Relaxed structures from a DFT study of one Ir atom on free-standing pristine monolayer 1H-MoS2, at 2% biaxial tension

They can include metastable forms and reference structures, such as a clean host or a free molecule. Learned potentials proposed many of the starting structures, and made any amorphous part.

A slab (IrMo27S54, net moment 3 μB), relaxed in r2SCAN+rVV10:
82
Lattice="14.5613 8.407 0 -14.5613 8.407 0 0 0 17" pbc="T T F"
S 1.609 0.934 6.426
S -6.476 3.74 6.394
S -3.24 3.733 6.405
S -0.004 3.724 6.415
S 3.233 3.731 6.407
S 6.478 3.742 6.405
S -11.325 6.54 6.403
S -8.089 6.543 6.392
S -4.854 6.544 6.393
S -1.62 6.532 6.402
S 1.614 6.534 6.397
S 4.852 6.534 6.395
S 8.095 6.543 6.409
S -9.712 9.347 6.404
S -6.472 9.348 6.398
S -3.235 9.344 6.404
S -0.007 9.339 6.401
S 3.234 9.336 6.391
S 6.467 9.341 6.395
S 9.695 9.346 6.403
S -1.624 12.145 6.42
S 1.618 12.139 6.4
S 4.851 12.144 6.392
S -4.843 12.154 6.416
S -0.007 14.948 6.442
S 11.345 6.554 6.461
S 12.938 9.323 6.455
Mo -8.092 4.674 7.928
Mo -4.861 4.679 7.932
Mo -1.622 4.669 7.946
Mo 1.617 4.673 7.941
Mo 4.853 4.671 7.938
Mo 8.091 4.675 7.948
Mo -9.701 7.473 7.935
Mo -6.472 7.476 7.931
Mo -3.238 7.473 7.936
Mo -0.002 7.47 7.936
Mo 3.234 7.47 7.93
Mo 6.463 7.474 7.934
Mo -8.089 10.278 7.938
Mo -4.856 10.274 7.941
Mo -1.618 10.27 7.948
Mo 1.621 10.266 7.932
Mo 4.85 10.274 7.928
Mo 8.076 10.283 7.939
Mo 3.241 13.073 7.936
Mo 0.009 1.869 7.973
Mo 3.237 1.869 7.952
Mo -12.921 7.47 7.962
Mo 9.688 7.508 7.956
Mo 11.283 10.28 7.951
Mo -3.224 13.066 7.972
Mo 0.01 13.051 7.955
Mo -1.598 15.876 7.96
S -6.482 3.747 9.469
S 3.238 3.742 9.479
S 6.47 3.738 9.477
S -3.256 3.752 9.478
S 0.005 3.754 9.486
S -11.297 6.53 9.48
S -8.085 6.539 9.468
S -4.859 6.543 9.47
S -1.621 6.541 9.475
S 1.619 6.543 9.472
S 4.848 6.54 9.471
S 8.069 6.548 9.481
S -12.933 9.337 9.498
S -9.701 9.34 9.477
S -6.475 9.338 9.473
S -3.24 9.335 9.477
S 0.004 9.333 9.474
S 3.238 9.335 9.467
S 6.458 9.344 9.47
S 9.677 9.361 9.494
S -4.862 12.13 9.486
S -1.608 12.129 9.496
S 1.637 12.12 9.478
S 4.857 12.14 9.467
S -1.654 1.046 9.593
S 11.218 6.508 9.606
S 0.119 14.866 9.579
Ir -1.583 15.87 10.609

A slab (IrMo27S54, net moment 3 μB), relaxed in r2SCAN+rVV10:
82
Lattice="14.5613 8.407 0 -14.5613 8.407 0 0 0 17" pbc="T T F"
S -6.481 3.757 6.505
S -3.238 3.771 6.513
S 3.236 3.771 6.512
S 6.479 3.756 6.504
S -1.613 6.543 6.523
S 1.61 6.543 6.522
S -8.086 6.551 6.508
S -4.853 6.56 6.504
S 4.85 6.56 6.503
S 8.083 6.551 6.507
S -9.704 9.361 6.521
S -6.462 9.363 6.507
S -3.23 9.357 6.526
S -0.001 9.357 6.546
S 3.228 9.356 6.526
S 6.46 9.363 6.507
S 9.702 9.362 6.52
S -4.83 12.166 6.544
S 4.828 12.166 6.544
S -1.637 0.956 6.56
S 1.634 0.956 6.56
S -0.001 3.71 6.567
S -1.583 12.178 6.631
S 1.581 12.178 6.631
S -3.241 14.941 6.556
S 3.239 14.94 6.556
S -0.001 14.952 6.846
Mo -4.864 4.696 8.044
Mo 4.862 4.696 8.043
Mo -6.468 7.491 8.042
Mo 6.466 7.491 8.041
Mo -8.078 10.298 8.043
Mo 8.076 10.298 8.043
Mo -3.26 1.93 8.061
Mo -0.001 1.851 8.126
Mo 3.257 1.93 8.061
Mo -8.084 4.688 8.053
Mo -1.628 4.686 8.07
Mo 1.626 4.686 8.069
Mo 8.082 4.688 8.052
Mo -9.681 7.481 8.061
Mo -3.239 7.479 8.053
Mo -0.001 7.474 8.066
Mo 3.237 7.479 8.052
Mo 9.679 7.482 8.061
Mo -12.83 7.59 8.13
Mo 12.827 7.59 8.13
Mo -4.856 10.284 8.06
Mo -1.633 10.259 8.095
Mo 1.631 10.259 8.094
Mo 4.854 10.283 8.06
Mo -3.249 13.087 8.123
Mo 3.247 13.087 8.123
Mo -0.001 13.004 8.288
S -6.473 3.754 9.583
S -3.264 3.786 9.597
S -0.001 3.752 9.614
S 3.262 3.786 9.597
S 6.471 3.755 9.583
S -1.625 6.55 9.599
S 1.623 6.549 9.599
S -11.254 6.566 9.636
S -8.065 6.554 9.59
S -4.863 6.556 9.583
S 4.86 6.556 9.582
S 8.062 6.554 9.589
S 11.251 6.566 9.636
S -3.262 9.323 9.606
S -0.001 9.319 9.62
S 3.26 9.322 9.606
S -9.677 9.372 9.581
S -6.475 9.353 9.585
S 6.473 9.353 9.585
S 9.675 9.371 9.581
S -4.893 12.144 9.613
S 4.891 12.144 9.613
S -1.721 1.001 9.723
S 1.72 1.001 9.723
S -1.709 12.055 9.684
S 1.707 12.055 9.684
Ir -0.001 16.308 10.145
S -0.001 14.231 10.497

A slab (IrMo27S54, net moment 3 μB), relaxed in r2SCAN+rVV10:
82
Lattice="14.5613 8.407 0 -14.5613 8.407 0 0 0 17" pbc="T T F"
S -1.594 0.931 6.447
S -6.456 3.73 6.395
S -3.221 3.734 6.409
S 3.257 3.734 6.41
S -11.311 6.531 6.409
S -8.073 6.53 6.395
S -4.833 6.529 6.399
S -1.597 6.512 6.416
S 1.634 6.512 6.416
S 4.87 6.529 6.399
S 8.111 6.531 6.396
S -12.93 9.337 6.446
S -9.683 9.332 6.399
S -6.446 9.331 6.391
S -3.21 9.329 6.398
S 0.019 9.32 6.409
S 3.247 9.329 6.399
S 6.484 9.33 6.391
S 9.721 9.332 6.399
S -8.068 12.137 6.396
S -4.83 12.134 6.395
S -1.592 12.136 6.409
S 1.629 12.136 6.409
S 4.868 12.133 6.395
S -3.212 14.939 6.411
S 0.018 14.946 6.432
S 0.018 3.693 6.467
Mo -3.249 1.88 7.948
Mo -8.074 4.661 7.931
Mo -4.845 4.665 7.942
Mo 4.882 4.664 7.943
Mo -9.683 7.462 7.939
Mo -6.452 7.465 7.931
Mo -3.219 7.465 7.939
Mo 3.256 7.464 7.939
Mo 6.489 7.464 7.931
Mo 9.721 7.463 7.94
Mo -11.275 10.285 7.948
Mo -8.059 10.265 7.93
Mo -4.832 10.264 7.931
Mo -1.598 10.263 7.941
Mo 1.635 10.263 7.941
Mo 4.869 10.264 7.931
Mo 8.096 10.265 7.93
Mo -6.45 13.068 7.931
Mo -3.22 13.063 7.94
Mo 3.257 13.063 7.939
Mo 0.02 1.828 7.96
Mo 1.666 4.65 7.967
Mo -1.63 4.65 7.966
Mo 0.018 7.454 7.952
Mo 0.019 13.068 7.956
Mo -1.61 15.861 7.973
Mo 1.648 15.861 7.972
S -3.248 3.731 9.496
S 3.284 3.729 9.496
S -8.066 6.527 9.47
S -4.843 6.536 9.473
S -1.613 6.536 9.486
S 1.65 6.536 9.486
S 4.879 6.535 9.474
S 8.103 6.527 9.47
S -9.659 9.332 9.476
S -6.446 9.331 9.467
S -3.22 9.333 9.474
S 0.019 9.329 9.48
S 3.257 9.333 9.474
S 6.483 9.331 9.468
S 9.697 9.333 9.476
S -8.058 12.133 9.47
S -4.838 12.128 9.47
S -1.603 12.128 9.481
S 1.641 12.128 9.481
S 4.875 12.128 9.47
S 8.095 12.133 9.47
S -3.238 14.918 9.485
S 0.019 14.934 9.499
S 3.276 14.918 9.484
S 0.017 3.82 9.614
S -12.792 9.294 9.581
S 12.829 9.296 9.584
Ir 0.019 1.804 10.609

A slab (IrMo27S54, net moment 3 μB), relaxed in r2SCAN+rVV10:
82
Lattice="14.5613 8.407 0 -14.5613 8.407 0 0 0 17" pbc="T T F"
S 11.141 6.433 6.664
S -6.469 3.734 6.793
S 6.429 3.713 6.802
S -8.096 6.537 6.809
S 1.613 6.535 6.81
S 4.832 6.51 6.789
S 8.031 6.522 6.773
S -4.857 6.555 6.778
S -1.617 6.551 6.803
S -6.508 9.338 6.788
S -0.001 9.346 6.793
S 3.248 9.331 6.779
S 6.477 9.332 6.782
S -3.241 9.351 6.782
S 9.731 9.372 6.835
S -4.899 12.102 6.773
S 4.864 12.139 6.804
S -1.58 12.15 6.835
S -0.001 3.742 6.904
S 3.203 3.692 6.871
S -3.229 3.753 6.855
S -11.322 6.535 6.904
S -9.763 9.336 6.87
S 1.636 12.142 6.856
S -1.619 1.008 7
S 0.063 14.909 7.001
S 1.542 0.891 7.088
Mo 12.746 7.359 8.222
Mo -4.874 4.71 8.334
Mo 8.055 4.651 8.316
Mo 9.642 7.448 8.308
Mo -6.468 7.478 8.325
Mo -3.244 7.495 8.322
Mo -0.003 7.494 8.337
Mo 3.242 7.474 8.326
Mo 6.444 7.46 8.318
Mo 1.642 10.239 8.334
Mo -4.879 10.259 8.317
Mo -1.628 10.271 8.335
Mo 4.868 10.258 8.323
Mo 8.08 10.27 8.335
Mo -3.29 13.035 8.308
Mo 6.488 13.065 8.337
Mo -1.62 4.74 8.392
Mo 1.622 4.714 8.395
Mo 4.84 4.665 8.357
Mo -9.668 7.455 8.394
Mo -8.102 10.267 8.356
Mo 3.295 13.042 8.392
Mo -3.278 1.948 8.457
Mo 3.237 1.87 8.463
Mo 0.047 13.002 8.457
Mo -0.026 2.058 8.621
Mo 1.769 15.763 8.621
S 11.21 6.472 9.818
S 6.467 3.734 9.881
S 3.252 3.779 9.941
S -3.302 3.874 9.916
S -8.028 6.518 9.888
S 4.847 6.543 9.872
S 8.043 6.519 9.853
S -4.86 6.574 9.864
S -1.635 6.616 9.89
S 1.629 6.603 9.888
Ir 13.968 8.064 9.943
S -9.663 9.335 9.94
S -6.472 9.334 9.871
S -3.256 9.348 9.861
S -0.004 9.345 9.872
S 3.263 9.32 9.865
S 6.467 9.322 9.862
S 9.655 9.316 9.889
S 1.703 12.018 9.916
S -4.895 12.114 9.852
S -1.667 12.111 9.889
S 4.912 12.092 9.891
S 8.091 12.139 9.872
S 0.022 3.967 10.014
S -11.115 6.444 10.014
S 1.678 0.97 10.097
S -1.724 1.557 10.336
S 0.487 14.543 10.336

A slab (IrMo27S54, net moment 3 μB), relaxed in r2SCAN+rVV10:
82
Lattice="14.5613 8.407 0 -14.5613 8.407 0 0 0 17" pbc="T T F"
S -1.543 1.087 6.947
S 0.048 3.841 6.937
S -3.186 3.893 6.898
S 7.778 6.371 6.88
S 10.961 6.417 6.917
S -11.085 6.453 6.918
S 0.322 14.904 6.949
S 3.213 3.736 6.96
S -7.971 6.479 6.952
S 4.742 6.514 6.953
S -4.8 6.567 6.957
S -1.585 6.619 6.956
S 1.597 6.597 6.952
S 9.797 9.231 7.029
S -12.833 9.347 6.986
S -9.671 9.281 6.961
S -6.468 9.299 6.955
S 6.493 9.306 6.965
S -3.216 9.385 6.964
S 0.007 9.414 6.964
S 3.255 9.353 6.959
S -8.193 12.046 6.951
S -4.966 12.071 6.96
S 1.711 12.137 6.962
S 4.954 12.093 6.957
S 8.168 12.088 6.965
S -1.615 12.245 6.992
Mo 0.092 2.041 8.5
Mo -3.18 2.171 8.5
Mo -7.993 4.62 8.5
Mo 4.793 4.642 8.5
Mo -4.797 4.705 8.5
Mo 1.622 4.738 8.5
Mo -1.575 4.763 8.5
Mo 9.244 7.182 8.5
Mo -12.588 7.372 8.5
Mo -9.566 7.4 8.5
Mo 6.337 7.415 8.5
Mo -6.413 7.451 8.5
Mo -3.2 7.52 8.5
Mo 0.009 7.546 8.5
Mo 3.193 7.493 8.5
Mo 11.564 8.054 8.5
Mo -8.098 10.206 8.5
Mo -4.883 10.241 8.5
Mo 4.897 10.246 8.5
Mo 8.125 10.222 8.5
Mo -11.266 10.272 8.5
Mo -1.61 10.346 8.5
Mo 1.658 10.297 8.5
Mo -6.638 12.976 8.5
Mo -3.389 13.019 8.5
Mo 3.373 13.039 8.5
Mo 0.124 13.082 8.5
Ir -0.637 16.268 8.5
S 3.214 3.736 10.04
S -7.971 6.478 10.049
S 4.742 6.514 10.047
S -4.8 6.567 10.042
S -1.585 6.619 10.044
S 1.597 6.597 10.048
S 9.797 9.231 9.971
S -12.833 9.347 10.014
S -9.671 9.281 10.04
S -6.467 9.299 10.046
S 6.493 9.306 10.035
S -3.216 9.385 10.036
S 0.007 9.414 10.036
S 3.255 9.353 10.041
S -8.193 12.046 10.049
S -4.966 12.071 10.041
S 1.711 12.137 10.038
S 4.954 12.093 10.043
S 8.169 12.088 10.035
S -1.615 12.245 10.008
S -1.543 1.087 10.053
S 0.048 3.841 10.062
S -3.186 3.893 10.101
S 7.778 6.371 10.12
S 10.961 6.417 10.084
S -11.085 6.453 10.082
S 0.322 14.904 10.052

A slab (IrMo27S54, net moment 3 μB), relaxed in r2SCAN+rVV10:
82
Lattice="14.5613 8.407 0 -14.5613 8.407 0 0 0 17" pbc="T T F"
S -6.475 3.738 6.684
S -3.229 3.73 6.728
S 3.227 3.73 6.728
S 6.473 3.738 6.683
S -8.102 6.543 6.695
S -4.857 6.538 6.673
S -1.618 6.527 6.695
S 1.615 6.527 6.695
S 4.855 6.538 6.673
S 8.1 6.544 6.695
S -9.718 9.338 6.728
S -6.472 9.343 6.673
S -3.235 9.339 6.674
S -0.001 9.338 6.684
S 3.233 9.34 6.674
S 6.47 9.343 6.673
S 9.716 9.338 6.728
S -4.845 12.15 6.695
S -1.617 12.153 6.729
S 1.614 12.154 6.728
S 4.843 12.151 6.695
S -0.001 3.728 6.762
S -11.333 6.543 6.762
S 11.331 6.542 6.762
S -1.591 0.917 6.939
S 1.589 0.918 6.939
S -0.001 14.978 6.94
Mo -8.086 4.668 8.224
Mo -4.868 4.687 8.227
Mo 4.866 4.687 8.227
Mo 8.084 4.668 8.224
Mo -6.467 7.476 8.214
Mo -3.243 7.476 8.214
Mo -0.001 7.478 8.224
Mo 3.241 7.476 8.214
Mo 6.465 7.477 8.214
Mo -8.069 10.278 8.227
Mo -4.855 10.268 8.214
Mo -1.627 10.255 8.228
Mo 1.625 10.256 8.227
Mo 4.852 10.268 8.214
Mo 8.067 10.278 8.227
Mo -3.291 1.899 8.3
Mo 3.289 1.899 8.301
Mo -1.624 4.694 8.269
Mo 1.622 4.694 8.269
Mo -9.686 7.465 8.269
Mo 9.684 7.466 8.269
Mo -0.001 13.015 8.301
Mo -3.255 13.062 8.269
Mo 3.252 13.062 8.269
Mo -0.001 1.997 8.444
Mo -12.832 7.408 8.445
Mo 12.83 7.408 8.445
S -6.481 3.741 9.761
S 6.479 3.741 9.761
S -3.283 3.799 9.798
S 3.281 3.8 9.799
S -8.052 6.528 9.77
S 8.049 6.528 9.77
S -4.86 6.554 9.755
S -1.629 6.577 9.77
S 1.627 6.577 9.77
S 4.858 6.555 9.755
S -9.631 9.349 9.798
S -6.456 9.338 9.755
S -3.248 9.328 9.755
S -0.001 9.332 9.761
S 3.246 9.329 9.755
S 6.454 9.338 9.755
S 9.629 9.349 9.798
S -4.884 12.115 9.77
S -1.651 12.072 9.799
S 1.649 12.072 9.799
S 4.881 12.115 9.77
S -0.001 3.869 9.875
S -11.211 6.472 9.875
S 11.208 6.472 9.875
S -1.875 1.085 10.064
S -12.684 9.487 10.064
S -0.003 14.647 10.066
Ir -0.001 0 10.327
